Relaxed structures from a DFT study of Ru(EtCp)2 adsorbed on bare RuAl(110)

They can include metastable forms and reference structures, such as a clean host or a free molecule. Learned potentials proposed many of the starting structures, and made any amorphous part.

A slab (32 Al, 14 C, 18 H and 33 Ru atoms), relaxed in r2SCAN+rVV10 with the first 32 atoms held:
97
Lattice="11.9071 0 0 -5.9535 8.4196 0 0 0 30" pbc="T T F"
Al 1.488 0 5
Al 4.465 0 5
Al 7.442 0 5
Al 10.419 0 5
Ru 0 2.105 5
Ru 2.977 2.105 5
Ru 5.954 2.105 5
Ru 8.93 2.105 5
Al -1.488 4.21 5
Al 1.488 4.21 5
Al 4.465 4.21 5
Al 7.442 4.21 5
Ru -2.977 6.315 5
Ru 0 6.315 5
Ru 2.977 6.315 5
Ru 5.954 6.315 5
Ru 0 0 7.105
Ru 2.977 0 7.105
Ru 5.954 0 7.105
Ru 8.93 0 7.105
Al -1.488 2.105 7.105
Al 1.488 2.105 7.105
Al 4.465 2.105 7.105
Al 7.442 2.105 7.105
Ru -2.977 4.21 7.105
Ru 0 4.21 7.105
Ru 2.977 4.21 7.105
Ru 5.954 4.21 7.105
Al -4.465 6.315 7.105
Al -1.488 6.315 7.105
Al 1.488 6.315 7.105
Al 4.465 6.315 7.105
Al 4.468 0 9.18
Al 7.441 0.003 9.178
Al 10.432 0 9.213
Ru 0 2.096 9.233
Ru 2.979 2.102 9.192
Ru 5.955 2.104 9.179
Ru 8.928 2.111 9.191
Al -1.464 4.2 9.228
Al 1.473 4.198 9.23
Al 4.461 4.206 9.198
Al 7.439 4.21 9.191
Ru -2.977 6.313 9.17
Ru 0.001 6.314 9.185
Ru 2.978 6.312 9.168
Ru 5.95 6.312 9.183
Al -4.48 8.416 9.22
Al -1.473 6.304 11.227
Al 1.484 6.31 11.218
Al 4.466 6.333 11.227
Al 7.421 6.333 11.224
Ru 5.959 0.03 11.277
Al 1.559 2.1 11.286
Al 4.464 2.118 11.263
Al 7.439 2.123 11.275
Al 10.35 2.113 11.287
Ru 3.009 4.244 11.312
Ru 5.954 4.206 11.29
Ru 8.887 4.253 11.281
Ru -2.931 8.375 11.28
Ru 2.925 8.399 11.264
Ru -0.011 0.029 11.415
Ru 0.011 4.183 11.488
H 0.04 5.281 12.898
H 5.953 7.612 13.226
Ru 0.008 2.333 13.325
H -3.182 8.407 13.285
H 2.615 4.542 13.479
C -0.011 0.179 13.766
C -0.104 4.449 13.762
H 9.7 0.572 14.036
H -2.356 4.581 13.968
H 2.657 6.949 14.175
C 2.543 0.257 14.346
C 10.718 0.803 14.317
H 3.61 2.135 14.324
C 1.138 0.749 14.438
C -1.388 4.735 14.433
C 2.409 4.834 14.536
H 4.152 6.123 14.645
H 4.598 0.735 14.748
C 0.932 4.84 14.755
C 3.075 6.174 14.825
C 3.615 1.191 14.873
H -3.358 7.709 14.862
H 2.89 4.053 15.134
C -0.777 1.741 15.299
C 0.645 1.716 15.363
C -1.139 5.173 15.7
H 3.472 1.403 15.935
H -1.419 2.407 15.854
C 0.286 5.235 15.897
H 2.911 6.481 15.86
H 1.251 2.345 15.997
H -1.88 5.414 16.451
H 0.769 5.542 16.817

A slab (32 Al, 14 C, 18 H and 33 Ru atoms), relaxed in r2SCAN+rVV10 with the first 32 atoms held:
97
Lattice="11.9071 0 0 -5.9535 8.4196 0 0 0 30" pbc="T T F"
Al 1.488 0 5
Al 4.465 0 5
Al 7.442 0 5
Al 10.419 0 5
Ru 0 2.105 5
Ru 2.977 2.105 5
Ru 5.954 2.105 5
Ru 8.93 2.105 5
Al -1.488 4.21 5
Al 1.488 4.21 5
Al 4.465 4.21 5
Al 7.442 4.21 5
Ru -2.977 6.315 5
Ru 0 6.315 5
Ru 2.977 6.315 5
Ru 5.954 6.315 5
Ru 0 0 7.105
Ru 2.977 0 7.105
Ru 5.954 0 7.105
Ru 8.93 0 7.105
Al -1.488 2.105 7.105
Al 1.488 2.105 7.105
Al 4.465 2.105 7.105
Al 7.442 2.105 7.105
Ru -2.977 4.21 7.105
Ru 0 4.21 7.105
Ru 2.977 4.21 7.105
Ru 5.954 4.21 7.105
Al -4.465 6.315 7.105
Al -1.488 6.315 7.105
Al 1.488 6.315 7.105
Al 4.465 6.315 7.105
Ru 0.006 2.106 9.148
Al 7.449 0.004 9.213
Ru 2.984 2.097 9.18
Ru 5.946 2.116 9.156
Ru 8.923 2.105 9.163
Al -1.506 4.218 9.181
Al 1.51 4.215 9.24
Al 4.436 4.219 9.246
Al 7.439 4.222 9.215
Ru -2.971 6.319 9.175
Ru 0.015 6.295 9.212
Ru 5.932 6.308 9.209
Al -4.471 8.397 9.18
Al -1.465 8.406 9.184
Al 4.454 8.416 9.226
Ru 2.972 6.321 9.267
Al 1.51 2.026 11.126
Al -1.465 2.127 11.134
Al 4.469 2.093 11.194
Al 7.43 2.13 11.188
Ru 0.038 0.001 11.303
Ru 5.934 0.031 11.285
Ru -2.957 4.226 11.292
Ru 5.939 4.185 11.32
Al -1.45 6.282 11.273
Al 7.427 6.282 11.256
Ru -2.942 8.344 11.258
Ru 8.957 0.046 11.416
Ru 0.012 4.175 11.376
Al 1.478 6.335 11.352
Al 4.439 6.279 11.373
Ru 2.944 4.131 11.701
H 9.178 1.166 12.932
H 6.053 7.791 13.095
H 0.011 3.635 13.162
C 1.138 3.974 13.184
H 1.988 1.858 13.282
C 2.167 2.939 13.302
H 6.112 3.848 13.429
C 9.144 0.255 13.637
Ru 2.855 6.534 13.559
H -0.054 1.077 13.739
H 4.653 1.875 13.9
C 3.297 3.536 13.944
C 11.731 0.019 13.995
H 6.959 0.265 14.195
C 1.487 5.04 14.171
C 4.359 8.19 14.351
C 2.01 8.347 14.41
C 4.496 2.805 14.461
C 5.769 3.634 14.466
C 2.808 4.721 14.653
H -4.098 8.241 14.68
H 0.691 5.446 14.787
H 5.615 4.602 14.947
H 6.594 3.114 14.957
C -5.105 8.018 15.038
H 6.756 6.941 15.218
H 4.271 2.509 15.498
C 3.877 7.46 15.45
C 2.45 7.552 15.495
H 3.141 4.885 15.674
H 0.688 0.119 15.985
H 4.488 6.911 16.151
H 1.818 7.083 16.236

A slab (32 Al, 14 C, 18 H and 33 Ru atoms), relaxed in r2SCAN+rVV10 with the first 32 atoms held:
97
Lattice="11.9071 0 0 -5.9535 8.4196 0 0 0 30" pbc="T T F"
Al 1.488 0 5
Al 4.465 0 5
Al 7.442 0 5
Al 10.419 0 5
Ru 0 2.105 5
Ru 2.977 2.105 5
Ru 5.954 2.105 5
Ru 8.93 2.105 5
Al -1.488 4.21 5
Al 1.488 4.21 5
Al 4.465 4.21 5
Al 7.442 4.21 5
Ru -2.977 6.315 5
Ru 0 6.315 5
Ru 2.977 6.315 5
Ru 5.954 6.315 5
Ru 0 0 7.105
Ru 2.977 0 7.105
Ru 5.954 0 7.105
Ru 8.93 0 7.105
Al -1.488 2.105 7.105
Al 1.488 2.105 7.105
Al 4.465 2.105 7.105
Al 7.442 2.105 7.105
Ru -2.977 4.21 7.105
Ru 0 4.21 7.105
Ru 2.977 4.21 7.105
Ru 5.954 4.21 7.105
Al -4.465 6.315 7.105
Al -1.488 6.315 7.105
Al 1.488 6.315 7.105
Al 4.465 6.315 7.105
Al 1.499 0.004 9.181
Al 4.457 0.002 9.188
Al 7.451 0.004 9.195
Al 10.407 0.004 9.197
Ru -0.002 2.104 9.187
Ru 2.975 2.122 9.184
Ru 5.957 2.11 9.19
Ru 8.931 2.112 9.196
Al -1.478 4.209 9.196
Al 1.483 4.212 9.214
Al 4.476 4.213 9.223
Al 7.425 4.21 9.21
Ru -2.975 6.306 9.194
Ru -0.005 6.316 9.191
Ru 2.971 6.31 9.182
Ru 5.962 6.319 9.182
Al 4.464 2.053 11.242
Al 4.468 6.357 11.2
Ru 0.025 0.012 11.271
Ru 8.925 0.013 11.329
Al -1.481 2.106 11.284
Al 1.496 2.121 11.255
Al 7.426 2.12 11.279
Ru -2.968 4.208 11.274
Ru -0.013 4.214 11.317
Ru 3.005 4.199 11.349
Al -1.494 6.316 11.302
Al 1.498 6.303 11.26
Al 7.432 6.291 11.284
Ru -2.998 8.405 11.292
Ru 0.002 8.403 11.271
Ru 5.918 4.203 11.391
H 2.984 4.868 13.212
H 5.751 4.925 13.29
H 0.703 4.109 13.677
C 3.646 4.073 13.652
C 5.096 4.128 13.717
H 3.476 7.953 13.666
H 8.023 0.583 13.969
H 1.595 1.816 14.153
C 8.832 0.031 14.453
C 3.192 3.112 14.625
C 5.52 3.195 14.713
C 0.712 3.699 14.702
H 9.492 0.756 14.936
C 1.793 2.64 14.858
H -0.277 3.279 14.891
H 1.631 6.759 14.909
H 6.546 2.99 14.978
C 4.359 2.572 15.253
H 0.878 4.535 15.384
C 2.31 7.439 15.436
H 5.299 7.468 15.479
Ru 4.268 4.739 15.632
H 1.742 2.197 15.857
H 4.349 1.809 16.017
C 4.762 6.804 16.141
C 3.339 6.653 16.195
H 1.687 7.968 16.168
C 5.353 5.92 17.096
C 3.06 5.66 17.188
H 6.408 5.81 17.291
H 2.075 5.325 17.479
C 4.296 5.211 17.747
H 4.411 4.473 18.526

A slab (32 Al, 14 C, 18 H and 33 Ru atoms), relaxed in r2SCAN+rVV10 with the first 32 atoms held:
97
Lattice="11.9071 0 0 -5.9535 8.4196 0 0 0 30" pbc="T T F"
Al 1.488 0 5
Al 4.465 0 5
Al 7.442 0 5
Al 10.419 0 5
Ru 0 2.105 5
Ru 2.977 2.105 5
Ru 5.954 2.105 5
Ru 8.93 2.105 5
Al -1.488 4.21 5
Al 1.488 4.21 5
Al 4.465 4.21 5
Al 7.442 4.21 5
Ru -2.977 6.315 5
Ru 0 6.315 5
Ru 2.977 6.315 5
Ru 5.954 6.315 5
Ru 0 0 7.105
Ru 2.977 0 7.105
Ru 5.954 0 7.105
Ru 8.93 0 7.105
Al -1.488 2.105 7.105
Al 1.488 2.105 7.105
Al 4.465 2.105 7.105
Al 7.442 2.105 7.105
Ru -2.977 4.21 7.105
Ru 0 4.21 7.105
Ru 2.977 4.21 7.105
Ru 5.954 4.21 7.105
Al -4.465 6.315 7.105
Al -1.488 6.315 7.105
Al 1.488 6.315 7.105
Al 4.465 6.315 7.105
Al 4.467 0.011 9.191
Ru -0.007 2.099 9.181
Ru 2.978 2.111 9.177
Ru 5.965 2.103 9.18
Ru 8.923 2.096 9.188
Al -1.505 4.21 9.179
Al 1.482 4.207 9.24
Al 4.474 4.21 9.211
Al 7.45 4.217 9.193
Ru -2.972 6.329 9.173
Ru -0.014 6.314 9.182
Ru 2.975 6.302 9.211
Ru 5.95 6.324 9.201
Al -4.472 8.418 9.21
Al 1.512 8.413 9.219
Al 4.456 8.405 9.252
Al 1.487 2.087 11.185
Al 4.461 2.136 11.232
Al 10.422 2.093 11.19
Al -4.441 6.303 11.249
Al -1.482 6.343 11.25
Al 1.403 6.361 11.208
Ru 5.933 0.062 11.285
Al 7.487 2.106 11.266
Ru -2.922 4.232 11.323
Ru 6.011 4.181 11.288
Al 4.471 6.282 11.282
Ru -2.948 8.416 11.282
Ru 0.031 0.003 11.384
Ru 2.977 4.231 11.363
Ru 0.005 4.201 11.48
Ru 3.013 8.386 11.479
H -1.505 3.726 12.373
H 9.177 0.999 12.937
H 2.957 3.385 13.086
H -0.041 0.926 13.22
C 1.04 4.684 13.203
H 5.959 7.528 13.203
Ru 2.473 6.489 13.421
C 2.394 4.273 13.525
C 9.222 0.086 13.695
H 5.364 4.006 13.845
C 11.785 0.009 13.892
H 1.993 0.06 14.277
C 0.702 5.589 14.283
H 7.127 0.4 14.404
H -0.226 6.141 14.354
H 5.522 5.651 14.471
C 4.489 8.405 14.471
C 8.126 0.057 14.637
C 1.06 0.025 14.845
C 5.374 4.61 14.762
C 2.827 4.799 14.801
C 1.736 5.571 15.275
H 6.23 4.289 15.36
H 1.019 0.898 15.501
H -4.877 7.547 15.468
C 4.075 4.458 15.55
C 4.127 8.365 15.835
C 8.697 0.01 15.944
H 3.983 3.421 15.899
H 1.725 6.108 16.211
H 4.114 5.084 16.447
H 4.821 8.275 16.66
H 8.136 0.013 16.869

A slab (32 Al, 14 C, 18 H and 33 Ru atoms), relaxed in r2SCAN+rVV10 with the first 32 atoms held:
97
Lattice="11.9071 0 0 -5.9535 8.4196 0 0 0 30" pbc="T T F"
Al 1.488 0 5
Al 4.465 0 5
Al 7.442 0 5
Al 10.419 0 5
Ru 0 2.105 5
Ru 2.977 2.105 5
Ru 5.954 2.105 5
Ru 8.93 2.105 5
Al -1.488 4.21 5
Al 1.488 4.21 5
Al 4.465 4.21 5
Al 7.442 4.21 5
Ru -2.977 6.315 5
Ru 0 6.315 5
Ru 2.977 6.315 5
Ru 5.954 6.315 5
Ru 0 0 7.105
Ru 2.977 0 7.105
Ru 5.954 0 7.105
Ru 8.93 0 7.105
Al -1.488 2.105 7.105
Al 1.488 2.105 7.105
Al 4.465 2.105 7.105
Al 7.442 2.105 7.105
Ru -2.977 4.21 7.105
Ru 0 4.21 7.105
Ru 2.977 4.21 7.105
Ru 5.954 4.21 7.105
Al -4.465 6.315 7.105
Al -1.488 6.315 7.105
Al 1.488 6.315 7.105
Al 4.465 6.315 7.105
Al 4.446 0.009 9.138
Al 1.484 0.009 9.193
Ru -0.013 2.112 9.211
Ru 2.973 2.11 9.18
Ru 5.96 2.106 9.208
Ru 8.938 2.069 9.234
Al -1.517 4.195 9.243
Al 1.498 4.199 9.174
Al 4.464 4.213 9.223
Al 7.465 4.196 9.203
Ru -2.988 6.313 9.18
Ru -0.012 6.314 9.153
Ru 2.974 6.321 9.178
Ru 5.969 6.308 9.184
Al 1.492 8.415 9.24
Al 4.475 8.404 9.211
Al 4.461 2.153 11.244
Al 1.439 6.308 11.161
Al 4.461 6.319 11.217
Al -1.49 6.357 11.17
Ru 3.033 0.044 11.265
Al 1.473 2.09 11.281
Al 10.413 2.068 11.348
Al 7.422 2.159 11.284
Ru 2.937 4.215 11.342
Ru 5.999 4.281 11.344
Al -4.4 6.344 11.284
Ru -5.922 8.383 11.296
Ru 5.924 0.032 11.363
Ru 0.009 4.233 11.363
Ru 2.988 8.408 11.404
Ru -2.955 4.219 11.517
H 4.466 3.933 12.229
C 6.908 0.528 13.091
C -1.238 4.077 13.08
H -0.184 4.672 13.111
H 2.655 7.378 13.099
C -2.394 4.913 13.44
C 2.18 8.294 13.544
Ru 8.627 2.047 13.631
H -2.259 5.985 13.601
C -1.281 2.905 14.014
C 6.553 1.406 14.178
H 5.713 2.086 14.177
H -0.4 2.291 14.159
H 4.939 7.531 14.231
C 8.788 4.155 14.468
C 8.44 0.225 14.894
H 7.926 4.568 14.976
C -2.228 3.197 15.057
H 11.291 0.441 15.309
C 7.448 1.189 15.267
C 4.888 7.868 15.269
H 3.072 6.87 15.842
C 3.447 7.899 15.771
H 5.494 7.193 15.876
H 7.372 1.648 16.242
C 9.83 2.88 16.524
H 9.758 1.811 16.719
H -1.051 3.157 16.791
H 3.402 8.296 16.788
H 7.828 3.451 17.193
H -2.88 4.728 17.32
C 8.875 3.653 17.427
H 9.04 3.39 18.473

A slab (32 Al, 14 C, 18 H and 33 Ru atoms), relaxed in r2SCAN+rVV10 with the first 32 atoms held:
97
Lattice="11.9071 0 0 -5.9535 8.4196 0 0 0 30" pbc="T T F"
Al 1.488 0 5
Al 4.465 0 5
Al 7.442 0 5
Al 10.419 0 5
Ru 0 2.105 5
Ru 2.977 2.105 5
Ru 5.954 2.105 5
Ru 8.93 2.105 5
Al -1.488 4.21 5
Al 1.488 4.21 5
Al 4.465 4.21 5
Al 7.442 4.21 5
Ru -2.977 6.315 5
Ru 0 6.315 5
Ru 2.977 6.315 5
Ru 5.954 6.315 5
Ru 0 0 7.105
Ru 2.977 0 7.105
Ru 5.954 0 7.105
Ru 8.93 0 7.105
Al -1.488 2.105 7.105
Al 1.488 2.105 7.105
Al 4.465 2.105 7.105
Al 7.442 2.105 7.105
Ru -2.977 4.21 7.105
Ru 0 4.21 7.105
Ru 2.977 4.21 7.105
Ru 5.954 4.21 7.105
Al -4.465 6.315 7.105
Al -1.488 6.315 7.105
Al 1.488 6.315 7.105
Al 4.465 6.315 7.105
Al 4.47 0.002 9.184
Al 7.44 0.009 9.188
Al 10.42 0 9.186
Ru -0.002 2.102 9.186
Ru 2.976 2.113 9.2
Ru 5.958 2.115 9.191
Ru 8.933 2.108 9.189
Al -1.482 4.21 9.195
Al 1.482 4.21 9.202
Al 4.458 4.215 9.241
Al 7.437 4.212 9.214
Ru -2.972 6.316 9.183
Ru 0 6.32 9.184
Ru 2.966 6.312 9.185
Ru 5.953 6.303 9.185
Al -4.469 8.414 9.186
Al 4.481 2.036 11.225
Al 1.482 2.052 11.234
Al 4.441 6.352 11.225
Ru 8.927 0.018 11.279
Al -1.48 2.116 11.291
Al 7.442 2.122 11.293
Ru -2.951 4.213 11.281
Ru 0.036 4.211 11.34
Al -1.468 6.288 11.284
Al 1.51 6.323 11.268
Al 7.434 6.285 11.264
Ru -2.972 8.369 11.282
Ru 0.011 8.393 11.288
Ru 5.951 8.406 11.288
Ru 5.923 4.202 11.389
Ru 3.006 4.192 11.486
H 1.462 3.702 12.301
C 4.301 3.497 12.968
H 5.696 5.243 13.522
H 3.329 1.539 13.604
C 5.361 4.227 13.713
C 4.06 2.314 13.818
H 0.862 4.987 14.254
H 1.04 1.863 14.421
H -0.345 2.944 14.501
H -0.264 8.163 14.453
H 2.741 6.87 14.615
C 5.698 3.503 14.897
Ru 3.583 4.098 14.945
C 4.914 2.317 14.956
C 0.244 2.226 15.076
C 1.578 5.009 15.063
H 7.014 0.586 15.255
H -0.408 1.383 15.313
C 2.579 6.013 15.253
C 6.027 0.147 15.414
H 6.426 3.811 15.634
C 5.042 1.199 15.935
H 4.061 0.742 16.094
C 1.702 4.033 16.099
H 0.176 7.736 16.115
C 0.821 2.848 16.34
C 3.322 5.675 16.422
H 4.148 6.233 16.835
H 5.378 1.587 16.901
H 1.388 2.101 16.904
C 2.789 4.45 16.934
H 0 3.163 16.997
H 3.14 3.92 17.808

The free adsorbate (14 C, 18 H and 1 Ru atoms), relaxed in r2SCAN+rVV10:
33
pbc="F F F"
Ru -1.014 0.168 -0.046
C -0.809 2.283 0.436
C 0.403 1.829 -0.178
C 1.784 1.89 0.395
C 1.834 1.768 1.913
C 0.063 1.383 -1.497
C -1.341 1.557 -1.691
C -1.881 2.116 -0.493
H -0.9 2.684 1.434
H 2.386 1.1 -0.061
H 2.247 2.838 0.092
H 1.317 2.599 2.396
H 2.864 1.77 2.27
H 1.354 0.843 2.236
H 0.76 0.993 -2.224
H -1.895 1.315 -2.584
H -2.916 2.368 -0.32
C -1.954 -1.761 -0.406
C -0.545 -1.958 -0.236
C 0.373 -2.599 -1.229
C 1.822 -2.142 -1.122
C -0.215 -1.514 1.085
C -1.407 -1.045 1.718
C -2.485 -1.201 0.795
H -2.514 -2.003 -1.296
H 0.327 -3.687 -1.096
H -0.007 -2.4 -2.235
H 2.251 -2.401 -0.153
H 1.889 -1.059 -1.237
H 2.437 -2.612 -1.891
H 0.768 -1.536 1.531
H -1.48 -0.649 2.719
H -3.517 -0.94 0.974

A slab (32 Al, 14 C, 18 H and 33 Ru atoms), relaxed in rev-vdW-DF2 with the first 32 atoms held:
97
Lattice="11.9714 0 0 -5.9857 8.465 0 0 0 30.162" pbc="T T F"
Al 1.496 0 5.027
Al 4.489 0 5.027
Al 7.482 0 5.027
Al 10.475 0 5.027
Ru 0 2.116 5.027
Ru 2.993 2.116 5.027
Ru 5.986 2.116 5.027
Ru 8.978 2.116 5.027
Al -1.496 4.233 5.027
Al 1.496 4.233 5.027
Al 4.489 4.233 5.027
Al 7.482 4.233 5.027
Ru -2.993 6.349 5.027
Ru 0 6.349 5.027
Ru 2.993 6.349 5.027
Ru 5.986 6.349 5.027
Ru 0 0 7.143
Ru 2.993 0 7.143
Ru 5.986 0 7.143
Ru 8.978 0 7.143
Al -1.496 2.116 7.143
Al 1.496 2.116 7.143
Al 4.489 2.116 7.143
Al 7.482 2.116 7.143
Ru -2.993 4.233 7.143
Ru 0 4.233 7.143
Ru 2.993 4.233 7.143
Ru 5.986 4.233 7.143
Al -4.489 6.349 7.143
Al -1.496 6.349 7.143
Al 1.496 6.349 7.143
Al 4.489 6.349 7.143
Al 10.453 0 9.249
Ru 0.006 2.124 9.189
Ru 3.003 2.115 9.231
Ru 5.976 2.129 9.204
Ru 8.97 2.117 9.213
Al -1.508 4.241 9.226
Ru -2.988 6.349 9.222
Al -4.486 8.445 9.207
Al -1.473 8.451 9.225
Al 7.492 0.002 9.265
Al 1.52 4.242 9.29
Al 4.457 4.247 9.295
Al 7.477 4.244 9.255
Ru 0.015 6.327 9.261
Ru 5.965 6.346 9.261
Ru 2.991 6.353 9.329
Al 1.508 2.033 11.19
Al -1.459 2.125 11.21
Ru 5.955 0.03 11.327
Al 4.489 2.111 11.28
Al 7.466 2.131 11.269
Ru -2.97 4.233 11.33
Al 7.481 6.307 11.348
Ru -5.949 8.441 11.287
Ru -2.968 8.389 11.298
Ru 0.012 4.197 11.425
Ru 5.977 4.21 11.361
Al -1.462 6.314 11.357
Al 1.473 6.379 11.437
Ru 9.022 0.043 11.461
Al 4.472 6.305 11.488
Ru 2.952 4.155 11.774
H 9.23 1.186 13.056
H 0 3.667 13.238
H 0.008 0.199 13.271
C 1.132 4 13.256
H 1.964 1.869 13.364
C 2.156 2.956 13.372
H 6.099 3.87 13.539
Ru 2.856 6.577 13.634
C 9.153 0.28 13.748
H 4.627 1.854 13.951
C 3.299 3.546 14.012
H 6.924 0.262 14.164
C 1.491 5.064 14.244
C 11.723 0.127 14.369
C 1.937 8.393 14.439
C 4.483 2.783 14.534
C 4.295 8.25 14.531
C 5.778 3.585 14.574
H 6.588 6.617 14.643
H -0.092 1.161 14.738
C 2.821 4.744 14.721
H -4.214 7.943 14.804
H 0.69 5.464 14.872
H 6.604 3.007 15.015
C -5.248 7.639 15.028
H 5.656 4.524 15.133
C 2.312 7.586 15.548
H 4.234 2.462 15.568
C 3.742 7.502 15.592
H 3.154 4.9 15.752
H -5.367 7.623 16.123
H 1.632 7.107 16.248
H 4.316 6.949 16.333

A slab (32 Al, 14 C, 18 H and 33 Ru atoms), relaxed in vdW-DF2 with the first 32 atoms held:
97
Lattice="12.2309 0 0 -6.1155 8.6486 0 0 0 30.816" pbc="T T F"
Al 1.528 0 5.136
Al 4.586 0 5.136
Al 7.644 0 5.136
Al 10.702 0 5.136
Ru 0 2.162 5.136
Ru 3.058 2.162 5.136
Ru 6.116 2.162 5.136
Ru 9.173 2.162 5.136
Al -1.529 4.324 5.136
Al 1.529 4.324 5.136
Al 4.586 4.324 5.136
Al 7.644 4.324 5.136
Ru -3.058 6.487 5.136
Ru 0 6.487 5.136
Ru 3.058 6.487 5.136
Ru 6.116 6.487 5.136
Ru 0 0 7.298
Ru 3.058 0 7.298
Ru 6.116 0 7.298
Ru 9.173 0 7.298
Al -1.528 2.162 7.298
Al 1.529 2.162 7.298
Al 4.586 2.162 7.298
Al 7.644 2.162 7.298
Ru -3.058 4.324 7.298
Ru 0 4.324 7.298
Ru 3.058 4.324 7.298
Ru 6.116 4.324 7.298
Al -4.586 6.487 7.298
Al -1.528 6.487 7.298
Al 1.529 6.487 7.298
Al 4.586 6.487 7.298
Al 7.658 0.006 9.441
Al 10.683 0 9.431
Ru 0.001 2.182 9.409
Ru 3.062 2.166 9.435
Ru 6.117 2.177 9.409
Ru 9.166 2.173 9.408
Al -1.543 4.338 9.378
Al 7.641 4.341 9.43
Ru -3.054 6.491 9.426
Al -4.587 8.635 9.405
Al -1.501 8.643 9.433
Al 1.547 4.33 9.535
Al 4.558 4.327 9.482
Ru 0.023 6.469 9.472
Ru 3.059 6.47 9.515
Ru 6.094 6.479 9.466
Al 1.537 2.102 11.455
Al 4.621 2.131 11.523
Al 10.709 2.109 11.474
Al 7.657 2.208 11.533
Ru -2.977 4.328 11.55
Ru -3.048 8.599 11.55
Ru 6.141 8.61 11.536
Ru 6.152 0.03 11.586
Ru 9.179 0.002 11.612
Ru 6.133 4.33 11.587
Al 7.663 6.447 11.608
Al -1.504 6.519 11.603
Ru -0.075 4.307 11.71
Al 1.506 6.447 11.695
Al 4.519 6.448 11.794
Ru 3.08 4.222 11.896
C 1.865 3.188 13.628
H 1.702 2.109 13.671
H 12.122 0.118 13.824
H 9.478 1.353 13.83
C 0.698 4.112 13.775
Ru 2.724 6.867 13.935
H 5.917 3.898 14.1
H -0.213 3.674 14.196
H 4.282 1.963 14.299
C 3.028 3.722 14.28
C 9.367 0.494 14.472
C 1.233 5.254 14.6
C 11.929 0.1 14.916
H 7.15 0.486 14.868
C 4.142 2.88 14.883
C 2.592 4.935 14.979
C 8.127 0.079 15.074
C 5.495 3.594 15.069
C 4.35 8.481 15.148
H 0.537 5.776 15.244
H 6.602 6.734 15.205
H -0.072 1.119 15.26
H -4.415 8.01 15.318
H 6.218 2.934 15.556
C -5.446 7.749 15.568
H 5.391 4.497 15.676
H 3.79 2.556 15.876
H 3.011 5.132 15.957
C 3.778 7.618 16.101
C 2.345 7.75 16.055
H 1.648 7.234 16.697
H 6.69 7.749 16.657
H 4.322 6.951 16.753

A slab (32 Al and 32 Ru atoms), relaxed in rev-vdW-DF2 with the first 32 atoms held:
64
Lattice="11.9714 0 0 -5.9857 8.465 0 0 0 30.162" pbc="T T F"
Al 1.496 0 5.027
Al 4.489 0 5.027
Al 7.482 0 5.027
Al 10.475 0 5.027
Ru 0 2.116 5.027
Ru 2.993 2.116 5.027
Ru 5.986 2.116 5.027
Ru 8.978 2.116 5.027
Al -1.496 4.233 5.027
Al 1.496 4.233 5.027
Al 4.489 4.233 5.027
Al 7.482 4.233 5.027
Ru -2.993 6.349 5.027
Ru 0 6.349 5.027
Ru 2.993 6.349 5.027
Ru 5.986 6.349 5.027
Ru 0 0 7.143
Ru 2.993 0 7.143
Ru 5.986 0 7.143
Ru 8.978 0 7.143
Al -1.496 2.116 7.143
Al 1.496 2.116 7.143
Al 4.489 2.116 7.143
Al 7.482 2.116 7.143
Ru -2.993 4.233 7.143
Ru 0 4.233 7.143
Ru 2.993 4.233 7.143
Ru 5.986 4.233 7.143
Al -4.489 6.349 7.143
Al -1.496 6.349 7.143
Al 1.496 6.349 7.143
Al 4.489 6.349 7.143
Al 1.496 0 9.232
Al 4.489 0 9.232
Al 7.482 0 9.232
Al 10.474 0 9.232
Ru 0 2.116 9.241
Ru 2.993 2.116 9.241
Ru 5.986 2.116 9.241
Ru 8.978 2.116 9.241
Al -1.496 4.233 9.232
Al 1.496 4.233 9.232
Al 4.489 4.233 9.232
Al 7.482 4.233 9.232
Ru -2.993 6.349 9.241
Ru 0 6.349 9.241
Ru 2.993 6.349 9.241
Ru 5.986 6.349 9.241
Ru 0 0.001 11.33
Ru 2.993 0.001 11.331
Ru 5.985 0.001 11.33
Ru 8.978 0.001 11.331
Ru -2.993 4.234 11.33
Ru 0 4.233 11.331
Ru 2.993 4.234 11.33
Ru 5.986 4.234 11.331
Al -1.497 2.117 11.371
Al 1.496 2.117 11.369
Al 4.489 2.117 11.369
Al 7.482 2.116 11.369
Al -1.496 6.349 11.369
Al -4.489 6.35 11.369
Al 1.496 6.35 11.371
Al 4.489 6.35 11.371

The free adsorbate (14 C, 18 H and 1 Ru atoms), relaxed in vdW-DF2:
33
pbc="F F F"
Ru -1.064 0.18 -0.045
C -0.797 2.359 0.461
C 0.4 1.896 -0.195
C 1.815 1.953 0.334
C 1.952 1.733 1.854
C 0.019 1.484 -1.522
C -1.393 1.689 -1.681
C -1.899 2.231 -0.452
H -0.858 2.749 1.464
H 2.42 1.212 -0.198
H 2.241 2.933 0.08
H 1.402 2.489 2.418
H 3 1.792 2.156
H 1.564 0.753 2.139
H 0.692 1.107 -2.276
H -1.969 1.486 -2.569
H -2.922 2.507 -0.253
C -1.968 -1.837 -0.451
C -0.559 -2.014 -0.211
C 0.418 -2.668 -1.163
C 1.869 -2.152 -1.062
C -0.304 -1.578 1.138
C -1.542 -1.135 1.718
C -2.573 -1.298 0.734
H -2.481 -2.087 -1.367
H 0.415 -3.75 -0.975
H 0.054 -2.535 -2.186
H 2.279 -2.308 -0.061
H 1.917 -1.084 -1.283
H 2.512 -2.681 -1.769
H 0.651 -1.599 1.639
H -1.674 -0.762 2.721
H -3.618 -1.066 0.865
